Relaxed structures from a DFT study of these cases:
- the reaction OH* + BuSH → SBu* + H2O (BuSH = butanethiol) on amorphous SiO2 with 4.1 OH per nm²
- the reaction BuSH → SBu* + H* (by S-H scission, opening one of the surface's Si-O bonds; BuSH = butanethiol) on amorphous SiO2 with 4.1 OH per nm²
- butanethiol adsorbed on amorphous SiO2 with 4.1 OH per nm²

They can include metastable forms and reference structures, such as a clean host or a free molecule. Learned potentials proposed many of the starting structures, and made any amorphous part.

A slab (C4H22O60SSi29), relaxed in r2SCAN+rVV10 with the first 34 atoms held:
116
Lattice="12.0481 0 0 -0.1842 12.0409 0 0 0 32.5" pbc="T T F"
H 6.495 8.504 6
H 1.397 2.37 6.221
H 5.891 4.253 6.189
H 11.44 11.547 6.236
O 0.269 11.59 6.618
O 0.771 2.226 6.933
O 8.161 3.645 7.092
H 10.634 4.226 7.212
Si 6.606 3.958 7.436
Si 6.571 8.685 7.449
Si 0.771 0.764 7.654
O 7.192 10.182 7.744
H 2.94 4.14 7.884
Si 9.444 3.98 8.027
O 5.941 2.668 8.148
O 7.549 7.546 8.092
O 5.076 8.57 8.086
O 2.237 0.405 8.21
O 6.488 5.182 8.481
O 9.145 0.083 8.704
O 11.695 0.874 8.784
O 9.067 5.368 8.81
O 3.884 10.753 8.875
O 9.703 2.679 8.951
Si 7.654 6.183 8.968
Si 7.948 10.878 9
Si 3.326 0.06 9.346
Si 10.2 1.178 9.301
Si 4.285 9.267 9.312
O 8.806 9.659 9.647
O 2.968 8.441 9.835
O 6.863 11.426 10.101
O 5.329 9.28 10.562
O 2.308 11.819 10.685
Si 3.019 4.294 9.332
O 3.008 5.89 9.468
O 4.471 1.165 9.661
Si 5.37 2.513 9.671
O 4.39 3.747 9.99
O 1.814 3.586 10.159
O 7.318 6.413 10.536
Si 2.847 7.022 10.577
O 6.536 2.615 10.81
O 10.359 1.09 10.902
Si 9.203 9.465 11.21
O 1.405 6.787 11.289
O 10.697 9.974 11.477
O 11.734 3.271 11.557
O 4.13 7.034 11.582
Si 1.299 3.31 11.671
O 9.004 7.952 11.702
Si 7.116 11.487 11.704
O 9.056 3.173 11.779
Si 10.462 2.35 11.925
Si 4.963 8.403 11.912
O 7.982 0.854 12.036
Si 7.623 2.426 12.005
Si 7.657 7.081 11.962
Si 2.012 0.278 12.143
O 8.182 10.352 12.098
O 1.948 1.914 12.229
O 0.339 11.774 12.371
O 6.41 7.999 12.485
O 1.691 4.571 12.65
O 5.873 11.337 12.73
Si 1.176 6.123 12.758
Si 11.43 10.557 12.793
O 3.979 9.265 12.854
O 7.943 6.06 13.173
O 2.773 11.631 13.272
O 10.742 1.808 13.414
O 11.722 6.135 13.381
O 0.241 9.308 13.355
O 7.147 2.753 13.516
O 1.973 7.176 13.721
O 10.337 11.198 13.824
H 3.746 3.356 13.927
H 5.74 4.858 13.919
Si 3.381 10.285 13.96
H 4.277 5.82 14.142
Si 1.181 8.46 14.373
Si 5.967 11.292 14.381
Si 10.322 0.652 14.471
H 8.03 10.416 14.481
C 4.908 5.052 14.595
Si 8.242 6.508 14.724
O 9.707 7.233 14.718
O 8.785 0.97 14.843
Si 7.415 1.867 14.879
C 4.116 3.782 14.866
Si 11.188 6.628 14.861
O 2.295 9.505 14.884
O 7.15 10.277 14.853
O 4.584 10.697 14.94
O 6.258 0.74 14.964
H 1.67 2.426 15.132
H 7.063 8.41 15.124
H 4.763 3.026 15.32
O 7.123 7.468 15.348
H 2.303 4.833 15.379
O 0.164 7.77 15.434
H 5.311 5.465 15.522
O 8.344 5.17 15.648
O 11.303 0.63 15.747
C 2.944 4.049 15.801
O 11.035 5.385 15.886
H 7.564 3.744 16.036
H 9.257 5.02 15.957
C 2.118 2.804 16.055
O 7.326 2.802 16.168
H 11.756 4.823 16.242
H 11.302 1.308 16.429
H 2.714 1.998 16.486
H 3.322 4.44 16.752
S 0.69 3.111 17.144
H 1.356 3.569 18.217

A slab (C4H22O60SSi29), relaxed in r2SCAN+rVV10 with the first 34 atoms held:
116
Lattice="12.0481 0 0 -0.1842 12.0409 0 0 0 32.5" pbc="T T F"
H 6.495 8.504 6
H 1.397 2.37 6.221
H 5.891 4.253 6.189
H 11.44 11.547 6.236
O 0.269 11.59 6.618
O 0.771 2.226 6.933
O 8.161 3.645 7.092
H 10.634 4.226 7.212
Si 6.606 3.958 7.436
Si 6.571 8.685 7.449
Si 0.771 0.764 7.654
O 7.192 10.182 7.744
H 2.94 4.14 7.884
Si 9.444 3.98 8.027
O 5.941 2.668 8.148
O 7.549 7.546 8.092
O 5.076 8.57 8.086
O 2.237 0.405 8.21
O 6.488 5.182 8.481
O 9.145 0.083 8.704
O 11.695 0.874 8.784
O 9.067 5.368 8.81
O 3.884 10.753 8.875
O 9.703 2.679 8.951
Si 7.654 6.183 8.968
Si 7.948 10.878 9
Si 3.326 0.06 9.346
Si 10.2 1.178 9.301
Si 4.285 9.267 9.312
O 8.806 9.659 9.647
O 2.968 8.441 9.835
O 6.863 11.426 10.101
O 5.329 9.28 10.562
O 2.308 11.819 10.685
Si 3.018 4.288 9.329
O 3.013 5.884 9.459
O 4.471 1.163 9.66
Si 5.368 2.512 9.669
O 4.387 3.744 9.992
O 1.811 3.572 10.145
O 7.32 6.416 10.536
Si 2.851 7.018 10.566
O 6.536 2.615 10.802
O 10.348 1.091 10.903
Si 9.196 9.469 11.215
O 1.401 6.788 11.258
O 11.73 3.268 11.549
O 10.682 9.991 11.501
O 4.132 7.025 11.574
Si 1.297 3.303 11.66
O 8.999 7.956 11.713
Si 7.105 11.488 11.705
O 9.044 3.174 11.783
Si 10.452 2.355 11.921
Si 4.96 8.398 11.91
Si 7.608 2.433 12.01
Si 7.655 7.078 11.967
Si 2.009 0.272 12.144
O 7.961 0.858 12.052
O 8.175 10.357 12.102
O 1.946 1.911 12.233
O 0.334 11.776 12.378
O 6.404 7.991 12.49
O 1.699 4.575 12.619
Si 1.171 6.124 12.724
O 5.858 11.317 12.722
O 3.967 9.252 12.849
Si 11.416 10.572 12.818
O 7.94 6.047 13.171
O 11.711 6.139 13.322
O 2.765 11.618 13.271
O 10.73 1.821 13.411
O 0.212 9.314 13.382
O 7.109 2.773 13.51
O 1.964 7.171 13.694
O 10.341 11.23 13.863
Si 3.37 10.268 13.96
Si 1.166 8.442 14.369
Si 5.952 11.279 14.374
Si 10.29 0.691 14.484
H 8.019 10.411 14.477
H 3.053 4.394 14.662
Si 8.255 6.462 14.727
O 9.722 7.176 14.747
O 8.752 1.013 14.845
Si 11.205 6.568 14.831
O 6.225 0.734 14.936
Si 7.359 1.88 14.872
H 1.489 2.434 14.879
O 2.283 9.485 14.879
O 7.142 10.274 14.854
O 4.576 10.671 14.938
H 7.066 8.356 15.125
H 4.278 6.508 15.277
O 7.136 7.418 15.36
O 0.165 7.72 15.421
O 8.358 5.114 15.635
C 3.02 4.123 15.717
O 11.244 0.738 15.787
H 11.877 4.624 15.805
O 11.128 5.264 15.791
H 3.872 3.48 15.943
H 9.273 4.93 15.912
S 1.488 3.161 16.008
H 7.51 3.729 16.061
O 7.224 2.799 16.168
C 4.251 6.231 16.337
H 2.117 5.951 16.408
H 11.087 1.385 16.476
H 5.159 5.649 16.524
C 3.023 5.363 16.595
H 3.37 8.097 17.011
H 5.135 8.095 16.995
C 4.255 7.485 17.199
H 2.991 5.071 17.65
H 4.263 7.23 18.261

A slab (C4H22O60SSi29), relaxed in r2SCAN+rVV10 with the first 34 atoms held:
116
Lattice="12.0481 0 0 -0.1842 12.0409 0 0 0 32.5" pbc="T T F"
H 6.495 8.504 6
H 1.397 2.37 6.221
H 5.891 4.253 6.189
H 11.44 11.547 6.236
O 0.269 11.59 6.618
O 0.771 2.226 6.933
O 8.161 3.645 7.092
H 10.634 4.226 7.212
Si 6.606 3.958 7.436
Si 6.571 8.685 7.449
Si 0.771 0.764 7.654
O 7.192 10.182 7.744
H 2.94 4.14 7.884
Si 9.444 3.98 8.027
O 5.941 2.668 8.148
O 7.549 7.546 8.092
O 5.076 8.57 8.086
O 2.237 0.405 8.21
O 6.488 5.182 8.481
O 9.145 0.083 8.704
O 11.695 0.874 8.784
O 9.067 5.368 8.81
O 3.884 10.753 8.875
O 9.703 2.679 8.951
Si 7.654 6.183 8.968
Si 7.948 10.878 9
Si 3.326 0.06 9.346
Si 10.2 1.178 9.301
Si 4.285 9.267 9.312
O 8.806 9.659 9.647
O 2.968 8.441 9.835
O 6.863 11.426 10.101
O 5.329 9.28 10.562
O 2.308 11.819 10.685
Si 3.021 4.295 9.325
O 3.019 5.891 9.458
O 4.471 1.164 9.661
Si 5.369 2.513 9.669
O 4.384 3.743 9.992
O 1.804 3.587 10.134
O 7.323 6.418 10.537
Si 2.852 7.019 10.57
O 6.536 2.624 10.801
O 10.358 1.097 10.903
Si 9.198 9.473 11.214
O 1.404 6.775 11.267
O 10.684 10.001 11.493
Si 1.298 3.31 11.646
O 11.732 3.279 11.552
O 4.131 7.029 11.58
O 9.004 7.959 11.713
Si 7.108 11.489 11.705
O 9.048 3.176 11.789
Si 10.457 2.358 11.926
Si 4.963 8.4 11.911
O 7.968 0.861 12.03
Si 7.61 2.433 12.007
Si 7.66 7.08 11.967
Si 2.013 0.279 12.143
O 8.175 10.356 12.101
O 1.948 1.919 12.216
O 0.343 11.777 12.391
O 6.407 7.99 12.492
O 1.714 4.567 12.626
Si 1.187 6.12 12.741
O 5.867 11.325 12.729
O 3.969 9.261 12.845
Si 11.413 10.576 12.817
O 7.952 6.048 13.169
O 2.784 11.641 13.267
O 10.746 1.828 13.418
O 11.739 6.109 13.371
O 0.204 9.308 13.371
O 7.108 2.761 13.508
O 1.972 7.189 13.693
O 10.337 11.231 13.857
Si 3.376 10.283 13.952
Si 1.172 8.459 14.363
Si 5.957 11.281 14.382
Si 10.296 0.697 14.492
H 1.53 3.176 14.523
H 8.031 10.442 14.537
Si 8.276 6.45 14.725
O 9.739 7.172 14.747
O 8.733 0.961 14.796
H 3.761 4.668 14.84
O 6.211 0.737 14.948
Si 7.369 1.862 14.868
Si 11.227 6.583 14.865
O 2.274 9.518 14.866
O 7.14 10.273 14.867
O 4.578 10.672 14.939
H 7.069 8.332 15.142
H 4.088 7.181 15.36
O 7.157 7.394 15.373
O 0.182 7.745 15.432
O 8.39 5.092 15.617
H 3.683 2.33 15.763
O 11.131 0.815 15.857
H 11.983 1.277 15.886
S 1.399 3.042 15.852
C 3.815 4.497 15.922
H 9.294 4.93 15.941
O 11.143 5.319 15.879
H 11.919 4.743 16.015
H 7.56 3.706 16.055
O 7.249 2.784 16.164
H 4.881 4.406 16.165
C 3.182 3.159 16.264
H 2.182 5.831 16.364
C 4.015 6.965 16.429
C 3.224 5.686 16.668
H 5.034 6.875 16.806
H 3.546 7.822 16.914
H 3.218 2.968 17.338
H 3.199 5.462 17.74

A slab (C4H22O60SSi29), relaxed in r2SCAN+rVV10 with the first 34 atoms held:
116
Lattice="12.0481 0 0 -0.1842 12.0409 0 0 0 32.5" pbc="T T F"
H 6.495 8.504 6
H 1.397 2.37 6.221
H 5.891 4.253 6.189
H 11.44 11.547 6.236
O 0.269 11.59 6.618
O 0.771 2.226 6.933
O 8.161 3.645 7.092
H 10.634 4.226 7.212
Si 6.606 3.958 7.436
Si 6.571 8.685 7.449
Si 0.771 0.764 7.654
O 7.192 10.182 7.744
H 2.94 4.14 7.884
Si 9.444 3.98 8.027
O 5.941 2.668 8.148
O 7.549 7.546 8.092
O 5.076 8.57 8.086
O 2.237 0.405 8.21
O 6.488 5.182 8.481
O 9.145 0.083 8.704
O 11.695 0.874 8.784
O 9.067 5.368 8.81
O 3.884 10.753 8.875
O 9.703 2.679 8.951
Si 7.654 6.183 8.968
Si 7.948 10.878 9
Si 3.326 0.06 9.346
Si 10.2 1.178 9.301
Si 4.285 9.267 9.312
O 8.806 9.659 9.647
O 2.968 8.441 9.835
O 6.863 11.426 10.101
O 5.329 9.28 10.562
O 2.308 11.819 10.685
Si 3.012 4.292 9.331
O 2.991 5.886 9.47
O 4.47 1.167 9.662
Si 5.367 2.517 9.671
O 4.386 3.751 9.988
O 1.809 3.57 10.147
O 7.321 6.415 10.536
Si 2.842 7.023 10.577
O 6.526 2.625 10.818
O 10.355 1.09 10.901
Si 9.2 9.469 11.212
O 1.401 6.8 11.292
O 11.728 3.27 11.546
O 10.691 9.983 11.489
O 4.134 7.03 11.572
Si 1.295 3.305 11.662
O 9.003 7.956 11.706
Si 7.112 11.49 11.704
O 9.048 3.178 11.777
Si 10.455 2.356 11.915
Si 4.965 8.398 11.909
O 7.978 0.859 12.022
Si 7.616 2.43 12.009
Si 7.66 7.078 11.964
Si 2.013 0.279 12.142
O 8.184 10.359 12.103
O 1.947 1.914 12.227
O 0.339 11.773 12.372
O 6.41 7.992 12.488
O 1.683 4.573 12.626
O 5.874 11.337 12.735
Si 1.174 6.121 12.755
Si 11.441 10.551 12.8
O 3.978 9.256 12.854
O 7.955 6.05 13.167
H 4.272 4.302 13.313
O 0.25 9.297 13.349
O 2.77 11.623 13.269
O 10.734 1.811 13.403
O 11.721 6.142 13.377
O 7.156 2.738 13.53
O 1.977 7.164 13.726
H 5.787 4.932 13.944
O 10.38 11.189 13.873
Si 3.377 10.277 13.957
C 4.714 4.883 14.126
H 4.313 5.897 14.067
Si 1.184 8.446 14.372
Si 5.959 11.285 14.387
Si 10.317 0.666 14.454
H 8.011 10.4 14.488
Si 8.254 6.471 14.726
O 9.712 7.211 14.734
O 8.76 0.886 14.796
Si 7.422 1.834 14.88
Si 11.198 6.609 14.87
O 2.29 9.499 14.885
O 7.133 10.259 14.861
O 4.574 10.689 14.942
O 6.242 0.732 14.975
H 2.439 3.54 14.991
H 7.028 8.338 15.128
O 7.114 7.401 15.36
O 0.165 7.766 15.437
H 4.842 3.256 15.54
C 4.41 4.259 15.48
O 8.373 5.122 15.627
O 11.271 0.9 15.747
H 2.458 5.162 15.671
C 2.913 4.167 15.754
H 9.288 4.973 15.935
O 11.069 5.355 15.878
H 7.623 3.692 16.056
O 7.408 2.745 16.186
H 4.891 4.845 16.271
H 11.803 4.873 16.331
H 11.162 0.327 16.509
H 0.552 2.506 16.578
C 2.626 3.595 17.129
H 3.092 2.617 17.259
S 0.851 3.428 17.512
H 3.016 4.245 17.914

A slab (C4H22O60SSi29), relaxed in r2SCAN+rVV10 with the first 34 atoms held:
116
Lattice="12.0481 0 0 -0.1842 12.0409 0 0 0 32.5" pbc="T T F"
H 6.495 8.504 6
H 1.397 2.37 6.221
H 5.891 4.253 6.189
H 11.44 11.547 6.236
O 0.269 11.59 6.618
O 0.771 2.226 6.933
O 8.161 3.645 7.092
H 10.634 4.226 7.212
Si 6.606 3.958 7.436
Si 6.571 8.685 7.449
Si 0.771 0.764 7.654
O 7.192 10.182 7.744
H 2.94 4.14 7.884
Si 9.444 3.98 8.027
O 5.941 2.668 8.148
O 7.549 7.546 8.092
O 5.076 8.57 8.086
O 2.237 0.405 8.21
O 6.488 5.182 8.481
O 9.145 0.083 8.704
O 11.695 0.874 8.784
O 9.067 5.368 8.81
O 3.884 10.753 8.875
O 9.703 2.679 8.951
Si 7.654 6.183 8.968
Si 7.948 10.878 9
Si 3.326 0.06 9.346
Si 10.2 1.178 9.301
Si 4.285 9.267 9.312
O 8.806 9.659 9.647
O 2.968 8.441 9.835
O 6.863 11.426 10.101
O 5.329 9.28 10.562
O 2.308 11.819 10.685
Si 3.015 4.296 9.328
O 3.024 5.892 9.451
O 4.473 1.162 9.66
Si 5.365 2.514 9.668
O 4.38 3.743 9.991
O 1.8 3.6 10.149
O 7.327 6.419 10.538
Si 2.852 7.017 10.566
O 6.535 2.629 10.8
O 10.36 1.101 10.903
Si 9.201 9.479 11.216
O 1.403 6.773 11.258
O 10.684 10.011 11.503
O 11.732 3.285 11.565
O 4.132 7.026 11.578
Si 1.302 3.314 11.666
O 9.004 7.966 11.717
Si 7.107 11.493 11.704
O 9.047 3.181 11.788
Si 10.458 2.364 11.923
Si 4.958 8.4 11.91
O 7.965 0.865 12.029
Si 7.609 2.438 12.003
Si 7.659 7.086 11.966
Si 2.024 0.281 12.146
O 8.179 10.363 12.103
O 1.948 1.915 12.204
O 0.363 11.756 12.415
O 6.405 7.994 12.49
O 1.714 4.575 12.637
Si 1.189 6.124 12.735
O 5.867 11.327 12.728
O 3.966 9.258 12.845
Si 11.423 10.562 12.832
O 7.948 6.058 13.175
O 2.818 11.65 13.253
O 10.733 1.823 13.413
O 11.735 6.116 13.36
O 0.175 9.276 13.393
O 7.107 2.765 13.507
O 1.974 7.195 13.682
Si 3.377 10.285 13.949
O 10.353 11.227 13.882
H 3.544 3.274 14.313
Si 1.18 8.45 14.379
Si 5.951 11.284 14.379
Si 10.279 0.7 14.477
H 8.025 10.449 14.481
H 4.384 5.735 14.701
Si 8.262 6.473 14.728
O 8.716 0.943 14.79
O 9.737 7.169 14.758
O 6.2 0.739 14.949
Si 7.357 1.862 14.861
Si 11.227 6.581 14.853
O 2.248 9.555 14.851
O 7.151 10.288 14.859
O 4.583 10.657 14.94
H 1.186 2.723 14.964
H 7.1 8.388 15.098
H 2.208 1.305 15.173
C 3.269 3.198 15.371
O 7.153 7.452 15.351
O 0.191 7.718 15.443
C 2.035 2.322 15.528
H 2.152 5.04 15.461
O 8.338 5.129 15.645
O 11.185 0.931 15.796
O 11.118 5.294 15.849
C 4.216 5.528 15.761
H 4.12 2.74 15.883
C 3.033 4.59 15.942
H 7.538 3.713 16.048
H 11.889 4.751 16.036
H 9.238 4.941 15.96
O 7.285 2.776 16.166
H 5.119 5.081 16.18
H 5.03 7.685 16.379
H 10.907 0.529 16.62
H 1.732 2.253 16.575
S 3.858 7.084 16.639
H 2.798 4.508 17.009

A slab (C4H22O60SSi29), relaxed in r2SCAN+rVV10 with the first 34 atoms held:
116
Lattice="12.0481 0 0 -0.1842 12.0409 0 0 0 32.5" pbc="T T F"
H 6.495 8.504 6
H 1.397 2.37 6.221
H 5.891 4.253 6.189
H 11.44 11.547 6.236
O 0.269 11.59 6.618
O 0.771 2.226 6.933
O 8.161 3.645 7.092
H 10.634 4.226 7.212
Si 6.606 3.958 7.436
Si 6.571 8.685 7.449
Si 0.771 0.764 7.654
O 7.192 10.182 7.744
H 2.94 4.14 7.884
Si 9.444 3.98 8.027
O 5.941 2.668 8.148
O 7.549 7.546 8.092
O 5.076 8.57 8.086
O 2.237 0.405 8.21
O 6.488 5.182 8.481
O 9.145 0.083 8.704
O 11.695 0.874 8.784
O 9.067 5.368 8.81
O 3.884 10.753 8.875
O 9.703 2.679 8.951
Si 7.654 6.183 8.968
Si 7.948 10.878 9
Si 3.326 0.06 9.346
Si 10.2 1.178 9.301
Si 4.285 9.267 9.312
O 8.806 9.659 9.647
O 2.968 8.441 9.835
O 6.863 11.426 10.101
O 5.329 9.28 10.562
O 2.308 11.819 10.685
Si 3.019 4.294 9.332
O 3.007 5.889 9.469
O 4.471 1.165 9.662
Si 5.37 2.513 9.671
O 4.39 3.748 9.991
O 1.813 3.586 10.158
O 7.318 6.413 10.536
Si 2.847 7.022 10.578
O 6.536 2.615 10.81
O 10.358 1.09 10.902
Si 9.204 9.465 11.209
O 1.404 6.787 11.288
O 10.698 9.974 11.478
O 11.732 3.271 11.554
O 4.131 7.033 11.582
Si 1.298 3.31 11.67
O 9.005 7.952 11.702
Si 7.116 11.487 11.704
O 9.055 3.173 11.778
Si 10.461 2.35 11.924
Si 4.964 8.403 11.912
O 7.981 0.855 12.037
Si 7.622 2.427 12.006
Si 7.658 7.082 11.962
Si 2.013 0.278 12.143
O 8.184 10.353 12.098
O 1.948 1.915 12.229
O 0.34 11.774 12.372
O 6.411 7.999 12.484
O 1.687 4.572 12.648
O 5.874 11.334 12.729
Si 1.173 6.125 12.758
Si 11.43 10.557 12.794
O 3.979 9.264 12.855
O 7.944 6.06 13.173
O 2.774 11.631 13.272
O 10.742 1.809 13.413
O 11.72 6.139 13.379
O 0.24 9.309 13.358
O 7.147 2.754 13.516
O 1.972 7.175 13.722
O 10.336 11.2 13.824
H 3.719 3.418 13.887
H 5.742 4.871 13.912
Si 3.382 10.284 13.961
H 4.308 5.859 14.207
Si 1.181 8.459 14.375
Si 5.969 11.292 14.38
Si 10.322 0.655 14.471
H 8.031 10.413 14.472
C 4.927 5.054 14.612
Si 8.241 6.507 14.725
O 9.706 7.234 14.72
O 8.787 0.975 14.847
C 4.108 3.793 14.838
Si 7.414 1.868 14.88
Si 11.187 6.629 14.862
O 2.295 9.505 14.884
O 7.154 10.279 14.852
O 4.586 10.696 14.94
O 6.259 0.74 14.962
H 1.636 2.472 15.094
H 7.062 8.408 15.126
H 4.739 3.003 15.254
O 7.121 7.465 15.348
H 2.321 4.861 15.406
O 0.164 7.769 15.436
H 5.357 5.415 15.549
O 8.344 5.169 15.647
O 11.306 0.635 15.745
C 2.95 4.051 15.794
O 11.036 5.383 15.883
C 2.103 2.814 16.022
H 7.559 3.744 16.038
H 9.258 5.017 15.956
O 7.322 2.802 16.17
H 11.758 4.827 16.246
H 11.273 1.29 16.448
H 2.69 1.986 16.421
H 3.346 4.403 16.753
S 0.697 3.119 17.139
H 1.392 3.565 18.199

A slab (H12O60Si29), relaxed in r2SCAN+rVV10 with the first 34 atoms held:
101
Lattice="12.0481 0 0 -0.1842 12.0409 0 0 0 32.5" pbc="T T F"
H 6.495 8.504 6
H 1.397 2.37 6.221
H 5.891 4.253 6.189
H 11.44 11.547 6.236
O 0.269 11.591 6.618
O 0.771 2.226 6.933
O 8.161 3.645 7.092
H 10.633 4.226 7.212
Si 6.606 3.958 7.436
Si 6.571 8.685 7.449
Si 0.771 0.764 7.654
O 7.192 10.182 7.744
H 2.94 4.14 7.884
Si 9.444 3.98 8.027
O 5.941 2.668 8.148
O 7.549 7.546 8.092
O 5.076 8.57 8.086
O 2.237 0.405 8.21
O 6.488 5.182 8.481
O 9.145 0.083 8.704
O 11.695 0.874 8.784
O 9.067 5.368 8.81
O 3.884 10.753 8.875
O 9.703 2.679 8.951
Si 7.654 6.183 8.968
Si 7.948 10.878 9.001
Si 3.326 0.06 9.347
Si 10.2 1.178 9.301
Si 4.285 9.267 9.312
O 8.806 9.659 9.647
O 2.968 8.441 9.835
O 6.863 11.426 10.101
O 5.329 9.28 10.562
O 2.308 11.819 10.685
Si 3.023 4.287 9.323
O 3.025 5.883 9.445
O 4.471 1.163 9.66
Si 5.363 2.513 9.662
O 4.391 3.748 9.991
O 1.82 3.553 10.126
O 7.338 6.413 10.54
Si 2.857 7.013 10.554
O 6.537 2.62 10.788
O 10.35 1.099 10.903
O 1.402 6.773 11.231
Si 9.173 9.486 11.224
O 11.756 3.269 11.537
O 10.642 10.045 11.521
Si 1.326 3.287 11.649
O 4.131 7.023 11.569
O 9.053 3.2 11.717
O 9.018 7.966 11.697
Si 7.086 11.506 11.708
Si 10.46 2.384 11.892
Si 4.98 8.381 11.913
Si 7.629 2.456 11.968
Si 7.699 7.062 11.976
Si 1.99 0.26 12.139
O 7.958 0.876 12.056
O 8.128 10.353 12.11
O 1.961 1.895 12.221
O 0.301 11.799 12.375
O 6.416 7.941 12.499
O 1.76 4.557 12.59
Si 1.177 6.082 12.682
O 5.823 11.388 12.718
Si 11.384 10.603 12.839
O 4.016 9.229 12.893
O 8.063 6.022 13.148
O 11.711 6.029 13.261
O 2.712 11.556 13.258
O 10.676 1.882 13.402
O 0.161 9.335 13.403
O 7.161 2.835 13.478
O 1.909 7.152 13.678
O 10.334 11.276 13.904
Si 3.332 10.23 13.969
Si 1.082 8.403 14.358
Si 5.876 11.373 14.37
Si 10.298 0.749 14.483
H 7.967 10.56 14.576
Si 8.35 6.45 14.716
Si 7.383 1.916 14.803
O 6.177 0.85 14.914
O 8.739 1.018 14.86
Si 11.429 6.189 14.88
O 8.343 8.056 14.864
H 7.534 8.579 14.93
O 2.243 9.418 14.872
O 7.072 10.423 14.909
O 4.507 10.754 14.941
O 9.864 6.014 15.109
O 0.045 7.631 15.355
O 0.101 4.985 15.709
O 7.276 5.769 15.696
O 11.253 0.881 15.78
H 7.23 4.804 15.766
O 7.342 2.991 16.024
H 11.456 1.768 16.088
H 0.971 5.165 16.068
H 7.456 2.674 16.921

A slab (C4H22O60SSi29), relaxed in r2SCAN+rVV10 with the first 34 atoms held:
116
Lattice="12.0481 0 0 -0.1842 12.0409 0 0 0 32.5" pbc="T T F"
H 6.495 8.504 6
H 1.397 2.37 6.221
H 5.891 4.253 6.189
H 11.44 11.547 6.236
O 0.269 11.59 6.618
O 0.771 2.226 6.933
O 8.161 3.645 7.092
H 10.634 4.226 7.212
Si 6.606 3.958 7.436
Si 6.571 8.685 7.449
Si 0.771 0.764 7.654
O 7.192 10.182 7.744
H 2.94 4.14 7.884
Si 9.444 3.98 8.027
O 5.941 2.668 8.148
O 7.549 7.546 8.092
O 5.076 8.57 8.086
O 2.237 0.405 8.21
O 6.488 5.182 8.481
O 9.145 0.083 8.704
O 11.695 0.874 8.784
O 9.067 5.368 8.81
O 3.884 10.753 8.875
O 9.703 2.679 8.951
Si 7.654 6.183 8.968
Si 7.948 10.878 9.001
Si 3.326 0.06 9.347
Si 10.2 1.178 9.301
Si 4.285 9.267 9.312
O 8.806 9.659 9.647
O 2.968 8.441 9.835
O 6.863 11.426 10.101
O 5.329 9.28 10.562
O 2.308 11.819 10.685
Si 2.976 4.293 9.344
O 2.833 5.871 9.587
O 4.454 1.182 9.66
Si 5.346 2.534 9.663
O 4.377 3.783 9.969
O 1.808 3.487 10.138
O 7.229 6.504 10.478
Si 2.808 7.056 10.657
O 6.501 2.63 10.812
O 10.356 1.094 10.904
Si 9.221 9.441 11.219
O 11.688 3.335 11.515
O 1.417 6.941 11.501
O 4.145 7.03 11.592
O 10.714 9.905 11.606
Si 1.26 3.31 11.652
O 8.984 7.921 11.693
Si 7.132 11.473 11.71
O 9.014 3.176 11.759
Si 10.436 2.387 11.884
Si 7.615 7.081 11.924
Si 4.984 8.402 11.901
Si 7.581 2.443 12.005
O 7.934 0.869 12.071
O 8.221 10.362 12.082
Si 2.021 0.25 12.158
O 1.78 1.87 12.235
O 6.419 8.027 12.527
O 1.702 4.59 12.592
O 0.498 11.49 12.554
O 3.979 9.282 12.783
O 5.917 11.251 12.754
O 7.764 5.855 12.931
Si 1.054 6.096 12.855
Si 11.374 10.47 12.98
O 2.983 11.794 13.193
O 11.559 5.812 13.28
O 10.772 1.861 13.37
O 7.096 2.794 13.519
O 11.889 9.16 13.809
Si 3.449 10.376 13.836
O 10.316 11.306 13.889
O 1.586 7.097 14.05
H 11.903 3.144 14.414
Si 6.038 11.22 14.404
Si 10.334 0.76 14.49
Si 8.214 5.871 14.491
O 9.446 4.802 14.556
H 7.529 9.514 14.638
O 2.237 9.673 14.598
Si 11.015 5.16 14.696
Si 1.092 8.551 14.65
Si 7.381 1.878 14.841
O 8.679 7.417 14.769
O 8.828 1.168 14.897
O 4.618 10.643 14.911
O 6.303 0.69 14.957
O 7.296 10.393 14.959
O 11.897 3.846 15.078
H 9.372 7.519 15.433
H 3.96 4.866 15.526
O 7.021 5.506 15.498
O 11.339 0.876 15.749
H 3.51 7.378 15.735
H 6.931 4.577 15.767
O 11.035 6.188 15.938
H 11.447 1.747 16.145
O 7.167 2.888 16.102
H 11.823 6.63 16.311
C 3.784 4.777 16.601
H 1.852 5.713 16.594
S 0.717 8.428 16.739
H 3.394 3.777 16.797
C 3.339 7.256 16.809
H 7.034 2.496 16.966
H 4.754 4.873 17.094
C 2.819 5.852 17.085
H 2.899 9.357 17.106
H 4.323 7.377 17.278
C 2.466 8.385 17.336
H 2.637 5.739 18.16
H 2.346 8.309 18.419
